Relaxed surfaces of V8B18Li7NaF2 (P3m1)

Miller indices refer to the conventional cell with roughly a = 3.0 Å, c = 46.2 Å. A slab's termination, or an adsorbate's site, needn't be the most stable one. Unless it was free, the lattice is the bulk crystal's, which may come from another functional.

A (01-12) slab (72 B, 8 F, 28 Li, 4 Na and 32 V atoms), relaxed in r2SCAN with the first 67 atoms held:
144
Lattice="2.9815 0 0 0 46.3341 0 0 0 28.0168" pbc="T T F"
V 1.491 36.171 11.639
Na 1.491 19.925 11.729
B 0 43.735 11.657
B 1.491 3.486 11.841
V 0 11.05 11.858
F 0 26.357 11.874
Li 1.491 33.085 11.985
B 0 40.737 11.993
B 1.491 0.492 12.176
V 0 8.073 12.192
Li 0 23.004 12.25
B 0 37.739 12.329
V 0 5.077 12.528
B 1.491 12.677 12.542
B 1.491 43.831 12.512
B 0 34.736 12.666
B 1.491 40.833 12.849
V 0 2.083 12.864
B 1.491 9.674 12.879
Li 0 17.129 12.909
Li 1.491 25.355 12.852
B 1.491 6.676 13.215
B 1.491 37.835 13.185
V 0 45.426 13.199
B 0 12.773 13.397
Li 0 27.708 13.454
B 1.491 34.831 13.522
V 0 42.431 13.535
B 1.491 3.678 13.551
B 0 9.77 13.734
F 0 24.305 13.836
B 1.491 0.684 13.887
V 0 39.436 13.871
Li 1.491 30.427 14.016
B 0 6.772 14.07
Li 1.491 14.423 14.078
V 0 36.459 14.205
B 1.491 44.023 14.223
Na 0 20.213 14.295
B 0 3.774 14.407
V 1.491 11.338 14.424
F 1.491 26.644 14.44
Li 0 33.372 14.551
B 1.491 41.025 14.559
B 0 0.78 14.742
V 1.491 8.361 14.758
Li 1.491 23.291 14.816
B 1.491 38.027 14.895
V 1.491 5.365 15.094
B 0 12.965 15.108
B 0 44.119 15.078
B 1.491 35.023 15.232
V 1.491 2.37 15.43
B 0 9.962 15.445
Li 0 25.643 15.418
B 0 41.121 15.414
Li 1.491 17.416 15.475
B 0 6.964 15.781
B 0 38.122 15.751
V 1.491 45.714 15.765
B 1.491 13.061 15.963
Li 1.491 27.996 16.02
B 0 3.966 16.117
B 0 35.119 16.088
V 1.491 42.719 16.101
B 1.491 10.058 16.3
F 1.491 24.592 16.402
B 1.491 11.992 7.646
B 1.491 9.102 7.973
B 0 12.178 8.153
B 0 9.023 8.519
Li 0 26.894 8.613
B 1.491 3.113 8.677
Li 1.491 13.774 8.915
Li 1.491 29.627 8.876
B 0 3.177 9.19
V 1.491 10.742 9.359
B 1.491 43.464 9.36
F 1.491 26.003 9.492
V 1.491 7.857 9.742
B 0 12.428 9.936
B 0 43.52 9.873
B 1.491 37.54 9.983
V 1.491 4.732 10.072
B 0 9.347 10.312
B 1.491 34.534 10.321
V 1.491 1.85 10.411
B 0 6.364 10.54
Li 0 24.992 10.505
B 0 37.694 10.51
B 1.491 12.495 10.808
V 1.491 45.097 10.757
Li 1.491 27.401 10.943
B 0 34.53 10.859
B 0 3.383 10.98
V 1.491 42.204 11.088
B 0 0.382 11.239
B 1.491 9.478 11.17
B 1.491 6.464 11.448
F 1.491 24.028 11.445
Li 0 30.084 11.52
V 1.491 39.106 11.457
Li 0 14.075 11.553
V 1.491 39.714 16.426
B 0 0.972 16.451
B 1.491 7.057 16.637
Li 0 30.866 16.628
V 0 11.659 16.745
Li 0 14.66 16.7
F 0 26.945 16.822
V 1.491 36.744 16.753
B 0 44.321 16.853
B 1.491 4.074 17.057
Li 1.491 33.721 17.111
B 0 41.311 17.12
V 0 8.585 17.209
B 1.491 1.073 17.313
Li 0 23.619 17.358
V 0 5.697 17.535
B 0 38.334 17.496
Na 1.491 20.461 17.623
Li 1.491 26.012 17.754
B 0 35.312 17.811
B 1.491 44.423 17.761
V 0 2.603 17.883
B 1.491 41.411 17.981
Li 0 17.415 18.067
V 0 46.056 18.224
B 1.491 7.27 18.418
B 1.491 38.416 18.419
V 0 42.93 18.568
B 1.491 35.494 18.656
F 0 25.006 18.772
B 0 7.326 18.936
V 0 40.06 18.892
B 1.491 1.283 19.1
V 0 36.973 19.131
B 0 1.345 19.616
Li 1.491 24.202 19.727
Li 0 34.207 19.762
B 1.491 41.603 19.77
B 0 41.667 20.292
Li 1.491 18.425 20.532
Na 0 21.405 20.862

A (10-11) slab (72 B, 8 F, 28 Li, 4 Na and 32 V atoms), relaxed in r2SCAN with the first 62 atoms held:
144
Lattice="2.9815 0 0 1.4908 46.1177 0 0 0 27.0631" pbc="T T F"
B 1.491 5.695 11.397
B 1.491 36.711 11.412
B 1.491 8.707 11.566
Li 2.982 24.317 11.58
B 1.491 39.724 11.581
B 1.491 11.725 11.735
B 1.491 42.735 11.75
B 1.491 45.744 11.919
Li 2.982 32.083 12.015
B 2.982 2.635 12.088
Na 1.491 19.007 12.144
V 2.982 35.184 12.189
B 2.982 5.647 12.257
B 2.982 8.659 12.426
F 1.491 23.117 12.374
V 2.982 38.175 12.357
V 2.982 41.185 12.525
B 2.982 11.677 12.595
Li 1.491 26.537 12.566
V 2.982 44.193 12.694
Li 2.982 16.052 12.84
V 1.491 1.08 12.863
V 1.491 4.089 13.031
B 1.491 33.598 12.962
B 1.491 36.615 13.131
V 1.491 7.099 13.2
Li 2.982 21.955 13.171
B 1.491 39.627 13.3
V 1.491 10.09 13.368
F 2.982 25.324 13.36
Li 1.491 13.19 13.542
B 1.491 42.639 13.469
Li 2.982 29.124 13.573
B 1.491 45.648 13.638
B 2.982 2.539 13.806
B 2.982 33.549 13.821
B 2.982 5.551 13.975
B 2.982 36.567 13.99
B 2.982 8.563 14.144
Li 1.491 24.173 14.158
B 2.982 39.579 14.159
B 2.982 11.58 14.313
B 2.982 42.591 14.328
B 2.982 45.6 14.497
Li 1.491 31.939 14.593
B 1.491 2.491 14.666
Na 2.982 18.862 14.722
B 1.491 5.503 14.835
V 1.491 35.039 14.767
V 1.491 38.03 14.935
B 1.491 8.515 15.004
F 2.982 22.973 14.952
Li 2.982 26.393 15.144
V 1.491 41.04 15.103
B 1.491 11.532 15.173
V 1.491 44.049 15.272
V 2.982 0.936 15.441
Li 1.491 15.908 15.418
B 2.982 33.453 15.54
V 2.982 3.945 15.609
Li 1.491 21.81 15.749
B 2.982 36.47 15.709
Li 1.491 26.644 7.736
B 1.491 33.939 8.067
B 1.491 36.934 8.212
F 2.982 25.595 8.449
Li 2.982 29.377 8.358
B 2.982 33.825 8.574
B 1.491 42.909 8.576
B 2.982 37.019 8.752
B 2.982 2.749 8.869
B 2.982 5.801 9.03
Na 2.982 19.095 8.967
B 2.982 42.883 9.09
B 2.982 8.844 9.205
Li 1.491 24.433 9.236
B 1.491 2.621 9.388
B 2.982 11.872 9.46
Li 1.491 32.184 9.469
B 1.491 5.774 9.595
V 1.491 35.356 9.666
B 1.491 8.815 9.763
B 1.491 11.901 9.95
V 1.491 38.267 9.914
F 2.982 23.297 9.972
Li 2.982 26.712 10.108
V 1.491 41.372 10.07
Li 1.491 16.204 10.19
V 1.491 44.277 10.232
V 2.982 1.269 10.428
B 2.982 33.713 10.36
V 2.982 4.228 10.503
Li 1.491 22.135 10.555
B 2.982 36.798 10.551
B 2.982 39.784 10.643
V 2.982 7.238 10.688
V 2.982 10.207 10.871
F 1.491 25.528 10.874
B 2.982 42.784 10.886
Li 1.491 29.312 10.951
B 2.982 45.79 10.978
Li 2.982 13.403 11.066
B 1.491 2.663 11.211
B 1.491 33.692 11.231
V 2.982 6.961 15.772
F 1.491 25.218 15.771
V 2.982 9.946 15.926
B 2.982 39.483 15.874
Li 2.982 13.014 16.14
Li 1.491 29.204 16.147
B 2.982 42.491 16.112
B 2.982 45.507 16.216
B 1.491 2.389 16.431
B 1.491 33.49 16.41
Li 2.982 24.12 16.519
B 1.491 5.404 16.583
B 1.491 8.404 16.739
B 1.491 36.41 16.656
B 1.491 39.435 16.739
B 1.491 11.414 16.908
B 1.491 42.44 17.025
V 2.982 34.866 17.122
B 1.491 45.455 17.082
Li 2.982 31.95 17.25
B 2.982 2.355 17.36
F 1.491 22.946 17.373
V 2.982 37.94 17.398
B 2.982 5.348 17.525
V 2.982 40.832 17.572
B 2.982 8.353 17.679
B 2.982 11.281 17.759
V 2.982 43.972 17.752
V 1.491 0.744 17.917
V 1.491 3.815 18.005
Na 1.491 18.804 17.962
Li 2.982 15.622 18.051
Li 2.982 21.962 18.147
V 1.491 6.826 18.161
V 1.491 9.832 18.32
B 1.491 39.319 18.533
Li 1.491 12.719 18.761
B 1.491 45.355 18.88
B 2.982 39.292 19.056
B 2.982 45.332 19.405

A (01-11) slab (72 B, 8 F, 28 Li, 4 Na and 32 V atoms), relaxed in r2SCAN with the first 65 atoms held:
144
Lattice="2.9815 0 0 -1.4908 46.1177 0 0 0 27.6665" pbc="T T F"
B 0 0.205 11.494
B 1.491 12.303 11.678
B 1.491 43.314 11.663
B 1.491 9.286 11.847
Li 0 24.896 11.834
B 1.491 40.302 11.832
B 1.491 6.274 12.016
B 1.491 37.289 12.001
B 1.491 3.262 12.185
B 1.491 34.272 12.17
B 1.491 0.253 12.354
Li 0 13.912 12.45
B 0 43.362 12.522
V 0 10.813 12.624
Li 1.491 27.212 12.566
B 0 40.35 12.691
V 0 7.822 12.791
F 1.491 23.792 12.758
B 0 37.338 12.86
V 0 4.812 12.96
Na 1.491 19.681 12.988
B 0 34.32 13.029
V 0 1.803 13.129
Li 0 29.895 13.278
V 1.491 44.916 13.297
B 1.491 12.399 13.397
F 0 26.095 13.491
V 1.491 41.907 13.466
B 1.491 9.382 13.566
V 1.491 38.898 13.635
B 1.491 6.37 13.735
Li 0 22.726 13.68
V 1.491 35.907 13.803
B 1.491 3.358 13.904
Li 0 16.823 14.011
Li 1.491 32.806 13.976
B 1.491 0.35 14.072
B 0 43.458 14.241
B 0 12.448 14.256
B 0 9.43 14.425
Li 1.491 25.04 14.412
B 0 40.447 14.41
B 0 6.418 14.594
B 0 37.434 14.579
B 0 34.417 14.748
B 0 3.406 14.763
B 0 0.398 14.932
Li 1.491 14.057 15.028
Li 0 27.356 15.144
B 1.491 43.507 15.1
V 1.491 10.958 15.202
F 0 23.937 15.336
B 1.491 40.495 15.269
V 1.491 7.967 15.369
B 1.491 37.482 15.438
V 1.491 4.957 15.538
Na 0 19.826 15.566
B 1.491 34.465 15.608
V 1.491 1.948 15.707
Li 1.491 30.04 15.856
V 0 45.061 15.875
B 0 12.544 15.975
V 0 42.052 16.044
B 0 9.527 16.144
F 1.491 26.239 16.069
Li 1.491 26.832 7.753
Li 0 29.52 8.148
B 1.491 12.043 8.501
B 1.491 9.069 8.643
F 0 25.871 8.585
B 0 12.168 9.01
B 1.491 0.07 9.181
B 0 8.976 9.189
Li 1.491 24.79 9.49
B 0 40.236 9.483
B 0 37.182 9.636
B 0 0.089 9.702
Na 0 19.414 9.775
Li 1.491 13.789 9.88
B 0 34.149 9.886
B 1.491 40.363 10.007
V 1.491 10.638 10.102
Li 0 27.154 10.113
B 1.491 37.206 10.201
V 1.491 7.731 10.345
F 0 23.729 10.339
B 1.491 34.118 10.38
V 1.491 4.676 10.596
V 1.491 1.615 10.665
B 0 12.285 10.796
Li 1.491 29.745 10.793
V 0 44.83 10.842
B 0 9.198 10.988
Li 1.491 22.617 11.024
F 1.491 26.04 11.003
V 0 41.714 11.04
B 0 6.202 11.069
V 0 38.76 11.109
B 0 3.218 11.237
V 0 35.795 11.301
Li 1.491 16.748 11.379
Li 0 32.593 11.47
Li 1.491 22.877 16.187
V 0 39.045 16.202
B 0 6.499 16.325
V 0 36.046 16.362
B 0 3.515 16.494
Li 0 33.002 16.553
B 0 0.493 16.71
Li 1.491 16.905 16.731
B 1.491 12.497 16.84
Li 0 25.231 16.837
B 1.491 43.6 16.819
B 1.491 40.6 17.035
B 1.491 9.585 17.093
B 1.491 6.571 17.191
B 1.491 37.594 17.173
B 1.491 34.567 17.343
B 1.491 3.544 17.367
B 1.491 0.548 17.622
V 0 11.131 17.557
Li 0 14.089 17.695
B 0 43.65 17.687
V 0 8.044 17.82
F 1.491 24.04 17.757
B 0 40.639 17.968
V 0 5.107 18.101
B 0 37.639 18.111
V 0 2.156 18.167
B 0 34.703 18.196
V 1.491 45.135 18.353
V 1.491 42.245 18.52
Li 0 23.104 18.567
V 1.491 39.171 18.589
Na 1.491 19.909 18.82
V 1.491 36.161 18.756
B 1.491 6.803 18.988
B 1.491 3.534 19.18
Li 0 16.769 19.296
Li 1.491 33.386 19.253
B 0 6.732 19.535
B 0 43.757 19.487
B 0 3.671 19.71
B 1.491 43.779 20.01

A (01-11) slab (72 B, 8 F, 28 Li, 4 Na and 32 V atoms), relaxed in r2SCAN with the first 66 atoms held:
144
Lattice="2.9815 0 0 -1.4908 46.1177 0 0 0 27.8354" pbc="T T F"
B 1.491 12.303 11.678
B 1.491 43.314 11.663
B 1.491 9.286 11.847
Li 0 24.896 11.834
B 1.491 40.302 11.832
B 1.491 6.274 12.016
B 1.491 37.289 12.001
B 1.491 3.262 12.185
B 1.491 34.272 12.17
B 1.491 0.253 12.354
Li 0 13.912 12.45
B 0 43.362 12.522
V 0 10.813 12.624
Li 1.491 27.212 12.566
B 0 40.35 12.691
V 0 7.822 12.791
F 1.491 23.792 12.758
B 0 37.338 12.86
V 0 4.812 12.96
Na 1.491 19.681 12.988
B 0 34.32 13.029
V 0 1.803 13.129
Li 0 29.895 13.278
V 1.491 44.916 13.297
B 1.491 12.399 13.397
F 0 26.095 13.491
V 1.491 41.907 13.466
B 1.491 9.382 13.566
V 1.491 38.898 13.635
B 1.491 6.37 13.735
Li 0 22.726 13.68
V 1.491 35.907 13.803
B 1.491 3.358 13.904
Li 0 16.823 14.011
Li 1.491 32.806 13.976
B 1.491 0.35 14.072
B 0 43.458 14.241
B 0 12.448 14.256
B 0 9.43 14.425
Li 1.491 25.04 14.412
B 0 40.447 14.41
B 0 6.418 14.594
B 0 37.434 14.579
B 0 34.417 14.748
B 0 3.406 14.763
B 0 0.398 14.932
Li 1.491 14.057 15.028
Li 0 27.356 15.144
B 1.491 43.507 15.1
V 1.491 10.958 15.202
F 0 23.937 15.336
B 1.491 40.495 15.269
V 1.491 7.967 15.369
B 1.491 37.482 15.438
V 1.491 4.957 15.538
Na 0 19.826 15.566
B 1.491 34.465 15.608
V 1.491 1.948 15.707
Li 1.491 30.04 15.856
V 0 45.061 15.875
B 0 12.544 15.975
V 0 42.052 16.044
B 0 9.527 16.144
F 1.491 26.239 16.069
V 0 39.042 16.213
Li 1.491 22.871 16.258
Li 1.491 26.846 7.759
Li 0 29.538 8.158
B 1.491 12.114 8.528
B 1.491 9.087 8.623
F 0 25.879 8.586
B 1.491 6.026 8.804
B 0 12.223 9.014
B 1.491 0.055 9.179
B 0 9.118 9.185
B 0 5.957 9.338
Li 1.491 24.796 9.489
B 0 0.099 9.698
B 0 37.212 9.655
Na 0 19.416 9.774
Li 1.491 13.834 9.915
B 0 34.206 9.853
V 1.491 10.647 10.128
Li 0 27.159 10.116
B 1.491 37.351 10.187
V 1.491 7.67 10.262
F 0 23.73 10.336
B 1.491 34.163 10.372
V 1.491 4.726 10.518
V 1.491 1.608 10.673
B 0 12.299 10.797
Li 1.491 29.749 10.797
V 0 44.822 10.836
B 0 9.211 10.977
Li 1.491 22.621 11.024
F 1.491 26.041 11.004
B 0 6.2 11.143
V 0 41.777 11.118
B 0 3.2 11.243
V 0 38.707 11.204
V 0 35.796 11.272
Li 1.491 16.758 11.384
Li 0 32.62 11.436
B 0 0.204 11.49
B 0 6.511 16.362
V 0 36.05 16.367
B 0 3.505 16.481
Li 0 32.996 16.547
B 0 0.502 16.708
Li 1.491 16.914 16.729
B 1.491 12.496 16.842
Li 0 25.239 16.833
B 1.491 43.593 16.833
B 1.491 40.607 17
B 1.491 9.579 17.096
B 1.491 37.593 17.194
B 1.491 3.553 17.349
B 1.491 6.581 17.292
B 1.491 34.556 17.338
B 1.491 0.55 17.622
V 0 11.125 17.565
V 0 8.116 17.742
Li 0 14.095 17.695
B 0 43.664 17.703
F 1.491 24.07 17.784
B 0 40.637 17.87
V 0 5.041 18.02
B 0 37.627 18.121
V 0 2.152 18.177
B 0 34.691 18.192
V 1.491 45.133 18.342
Li 0 23.153 18.615
V 1.491 42.193 18.606
V 1.491 39.252 18.669
Na 1.491 19.949 18.817
V 1.491 36.141 18.75
B 1.491 3.649 19.149
Li 1.491 33.36 19.238
Li 0 16.799 19.288
B 0 43.877 19.503
B 0 3.685 19.671
B 0 40.614 19.683
B 1.491 43.799 20.045
B 1.491 40.747 20.219

A (01-17) slab (90 B, 10 F, 35 Li, 5 Na and 40 V atoms), relaxed in r2SCAN with the first 66 atoms held:
180
Lattice="2.9815 0 0 -1.4908 49.4658 0 0 0 26.712" pbc="T T F"
B 0 36.041 11.193
V 1.491 37.789 11.431
B 1.491 42.606 11.39
V 0 44.327 11.639
B 0 49.163 11.59
B 0 39.483 11.691
V 0 1.412 11.842
B 0 6.253 11.79
F 0 25.012 11.824
F 1.491 27.428 11.8
B 1.491 46.043 11.89
V 1.491 7.966 12.042
B 1.491 12.818 11.987
B 1.491 3.131 12.091
Li 0 14.588 12.217
B 0 9.691 12.29
B 1.491 39.797 12.492
Li 1.491 34.899 12.566
V 0 41.521 12.74
B 0 46.357 12.691
Li 0 17.841 12.789
Li 0 31.915 12.812
B 0 36.67 12.795
B 0 3.445 12.893
V 1.491 48.076 12.941
Li 1.491 24.288 13.033
Li 0 26.715 13.005
Li 1.491 29.144 12.976
B 1.491 43.235 12.992
V 1.491 5.16 13.144
B 1.491 10.005 13.091
B 1.491 0.326 13.192
Na 0 21.18 13.328
B 0 6.882 13.393
V 0 11.699 13.351
B 1.491 13.447 13.59
B 1.491 36.984 13.597
V 0 38.733 13.835
B 0 43.549 13.793
B 0 0.64 13.994
V 1.491 45.271 14.042
B 1.491 40.426 14.095
V 1.491 2.355 14.245
B 1.491 7.197 14.194
F 1.491 25.956 14.227
F 0 28.372 14.203
B 0 46.986 14.294
V 0 8.91 14.446
B 0 13.762 14.391
B 0 4.074 14.495
Li 1.491 15.532 14.621
B 1.491 10.634 14.694
B 0 40.741 14.896
Li 0 35.842 14.97
V 1.491 42.465 15.144
B 1.491 47.301 15.095
Li 1.491 18.785 15.193
Li 1.491 32.859 15.216
B 1.491 37.613 15.199
B 1.491 4.389 15.296
V 0 49.02 15.345
Li 0 25.231 15.436
Li 1.491 27.658 15.408
Li 0 30.087 15.379
B 0 44.179 15.396
B 0 10.949 15.495
Li 0 12.431 7.394
Na 0 18.677 7.365
Li 1.491 21.85 7.499
B 0 7.924 7.657
Li 0 15.491 7.677
Li 1.491 33.22 7.755
B 1.491 38.061 7.766
Li 0 30.203 7.875
B 0 44.576 7.943
B 0 1.642 8.146
B 1.491 8.156 8.136
B 0 34.893 8.149
V 0 39.622 8.082
B 1.491 41.298 8.185
V 1.491 46.135 8.274
Li 1.491 27.435 8.388
B 0 47.818 8.38
V 1.491 3.198 8.477
Li 0 24.729 8.506
B 0 4.892 8.588
B 1.491 35.256 8.591
V 0 9.799 8.703
B 1.491 11.451 8.812
B 0 41.777 8.764
V 0 36.946 9.025
B 1.491 48.303 8.958
B 1.491 5.323 9.241
V 1.491 43.413 9.205
V 1.491 0.48 9.405
B 1.491 38.594 9.35
B 0 11.833 9.547
F 0 26.632 9.451
B 0 45.107 9.538
V 0 6.974 9.644
F 1.491 24.273 9.635
B 0 2.175 9.742
Li 1.491 13.566 9.777
B 1.491 8.704 9.872
Li 1.491 16.824 10.082
B 0 38.908 10.125
Li 0 33.966 10.199
Na 1.491 20.091 10.329
Li 1.491 30.973 10.296
B 1.491 45.446 10.319
B 1.491 35.771 10.351
V 1.491 40.608 10.382
B 1.491 2.513 10.521
B 0 42.304 10.532
Li 0 23.325 10.573
Li 0 28.241 10.639
V 0 47.138 10.58
B 0 9.038 10.688
Li 1.491 25.806 10.713
B 1.491 48.845 10.732
V 0 4.213 10.786
B 1.491 5.91 10.966
V 1.491 10.749 10.967
B 0 12.493 11.173
V 0 6.107 15.549
B 0 1.262 15.628
V 1.491 12.609 15.73
B 1.491 7.815 15.82
B 0 14.391 15.987
B 0 37.944 16.048
Na 1.491 22.206 16.234
F 1.491 29.41 16.231
V 1.491 39.686 16.188
B 1.491 44.51 16.248
V 0 46.212 16.401
B 1.491 1.577 16.471
B 0 41.381 16.464
V 0 3.287 16.613
F 0 26.661 16.558
B 0 8.117 16.653
B 1.491 47.905 16.668
V 1.491 9.83 16.83
B 1.491 14.649 16.813
B 1.491 4.975 16.866
B 0 11.555 17.124
Li 0 16.431 17.105
B 1.491 41.733 17.241
Li 1.491 36.935 17.43
B 0 48.245 17.449
B 0 5.303 17.649
Li 0 33.782 17.607
V 0 43.425 17.563
Li 1.491 26.315 17.737
B 0 38.646 17.683
V 0 0.473 17.797
Li 0 19.552 17.866
V 1.491 6.968 17.962
B 1.491 11.868 17.996
V 0 13.569 17.992
Li 1.491 30.074 17.964
B 1.491 45.049 18.029
B 1.491 2.117 18.24
B 1.491 39.134 18.343
B 0 8.613 18.397
V 0 40.737 18.528
B 1.491 15.146 18.648
B 0 45.533 18.604
V 1.491 47.215 18.712
B 0 2.601 18.816
B 1.491 42.299 18.832
V 1.491 4.275 18.919
F 0 29.784 18.856
B 1.491 9.09 19.007
B 0 48.771 19.047
V 0 10.632 19.055
B 0 15.359 19.124
B 0 5.839 19.241
F 1.491 27.221 19.233
Na 0 22.743 19.285
Li 0 28.141 19.507

A (01-16) slab (90 B, 10 F, 35 Li, 5 Na and 40 V atoms), relaxed in r2SCAN with the first 65 atoms held:
180
Lattice="2.9815 0 0 0 48.5818 0 0 0 26.911" pbc="T T F"
F 1.491 24.131 11.294
B 1.491 45.574 11.343
V 1.491 34.497 11.438
V 1.491 1.823 11.534
B 1.491 39.31 11.635
B 1.491 6.665 11.721
Li 0 14.506 11.807
B 0 36.176 11.781
B 0 3.531 11.868
V 0 41.017 11.969
V 0 8.343 12.065
B 0 45.849 12.159
B 1.491 42.718 12.305
B 1.491 10.078 12.389
Li 1.491 20.933 12.37
Li 1.491 31.554 12.428
Na 0 17.814 12.511
Li 0 23.358 12.461
Li 0 28.562 12.527
V 1.491 47.549 12.495
Li 1.491 25.786 12.553
B 1.491 36.45 12.597
B 1.491 3.805 12.684
B 0 33.312 12.745
B 0 0.672 12.83
V 0 38.16 12.93
V 0 5.504 13.02
B 0 42.992 13.12
B 0 10.353 13.205
B 1.491 39.859 13.266
B 1.491 7.214 13.353
Li 1.491 12.109 13.522
V 1.491 44.697 13.455
B 1.491 0.946 13.646
F 1.491 22.54 13.645
B 1.491 33.586 13.561
F 0 24.954 13.741
B 0 46.398 13.791
V 0 35.321 13.885
V 0 2.647 13.982
B 0 40.133 14.082
B 0 7.488 14.169
B 1.491 36.999 14.229
B 1.491 4.354 14.315
Li 1.491 15.33 14.255
V 1.491 41.84 14.416
V 1.491 9.167 14.512
B 1.491 46.672 14.607
B 0 10.901 14.837
Li 0 21.756 14.817
B 0 43.541 14.752
Li 1.491 24.182 14.909
Li 0 32.377 14.876
V 0 48.372 14.943
Na 1.491 18.637 14.958
Li 0 26.609 15
Li 1.491 29.386 14.974
B 0 37.274 15.044
B 0 4.629 15.131
B 1.491 34.135 15.192
B 1.491 1.495 15.277
V 1.491 38.983 15.377
V 1.491 6.327 15.467
B 1.491 43.816 15.568
B 1.491 11.176 15.652
Na 0 15.247 6.565
Li 1.491 18.513 6.737
Li 0 27.031 7.526
Li 1.491 30.099 7.538
B 1.491 41.206 7.589
B 1.491 8.466 7.745
B 1.491 34.947 7.784
V 1.491 46.053 7.8
B 1.491 2.269 7.861
Li 0 21.476 7.931
Li 1.491 24.218 7.909
B 0 47.589 7.932
B 0 31.759 8.001
B 0 41.438 8.068
B 0 8.699 8.186
V 0 36.485 8.179
V 0 3.806 8.265
B 1.491 38.162 8.374
B 1.491 5.489 8.463
B 1.491 32.102 8.458
Li 1.491 10.498 8.625
B 1.491 48.039 8.561
V 1.491 43.033 8.711
B 0 44.748 8.783
F 0 23.388 8.942
V 0 33.77 8.98
B 0 38.551 9.047
V 0 1.07 9.081
B 0 5.878 9.136
F 1.491 21.026 9.075
Li 1.491 13.644 9.262
B 1.491 35.397 9.395
B 1.491 2.718 9.478
Na 1.491 16.832 9.477
V 1.491 40.166 9.531
V 1.491 7.46 9.686
B 1.491 45.027 9.675
B 0 41.894 9.828
B 0 9.26 9.887
Li 0 19.997 9.915
Li 1.491 27.742 9.97
Li 0 30.739 10.01
V 0 46.734 10.068
Li 1.491 22.536 10.182
Li 0 24.975 10.175
B 1.491 32.535 10.241
B 0 35.668 10.187
B 0 3.005 10.277
B 1.491 48.445 10.332
V 1.491 37.354 10.533
V 1.491 4.686 10.622
B 1.491 9.522 10.738
B 1.491 42.169 10.666
B 0 39.028 10.796
B 0 6.354 10.897
V 0 43.883 11.026
Li 0 11.266 11.073
B 0 32.775 11.081
B 0 0.127 11.177
F 0 21.738 11.333
B 0 40.686 15.728
B 0 8.017 15.818
F 1.491 25.893 15.822
V 0 45.511 15.885
Li 0 12.901 16.032
F 0 23.155 16.002
B 0 1.782 16.119
B 0 34.414 16.056
B 1.491 47.226 16.245
V 1.491 36.144 16.279
V 1.491 3.465 16.381
B 0 37.816 16.639
B 1.491 40.958 16.573
B 0 5.141 16.724
B 1.491 8.271 16.66
V 0 42.663 16.84
V 0 9.946 16.91
Li 0 16.05 16.93
B 0 47.502 17.081
Li 1.491 22.798 17.156
B 1.491 44.368 17.235
B 1.491 11.679 17.312
V 1.491 0.649 17.386
Li 0 30.185 17.408
Li 1.491 33.329 17.38
B 1.491 38.119 17.433
B 1.491 5.43 17.519
Li 1.491 26.49 17.578
B 0 35.024 17.721
V 0 39.767 17.811
B 0 2.271 17.869
V 0 7.067 17.908
Na 0 19.249 18.102
B 0 44.648 18.125
B 0 11.83 18.158
V 1.491 46.362 18.201
B 1.491 8.669 18.434
B 1.491 35.475 18.404
B 1.491 41.361 18.352
B 1.491 2.667 18.542
F 0 26.169 18.461
Li 1.491 13.571 18.611
V 0 4.341 18.741
F 1.491 23.599 18.709
V 0 37.06 18.673
B 0 47.96 18.841
Li 0 24.5 19.042
B 1.491 38.607 19.046
B 0 41.81 18.979
B 1.491 5.88 19.135
B 0 9.107 19.061
V 1.491 43.346 19.111
V 1.491 10.656 19.178
B 1.491 48.187 19.322
Li 1.491 16.485 19.51
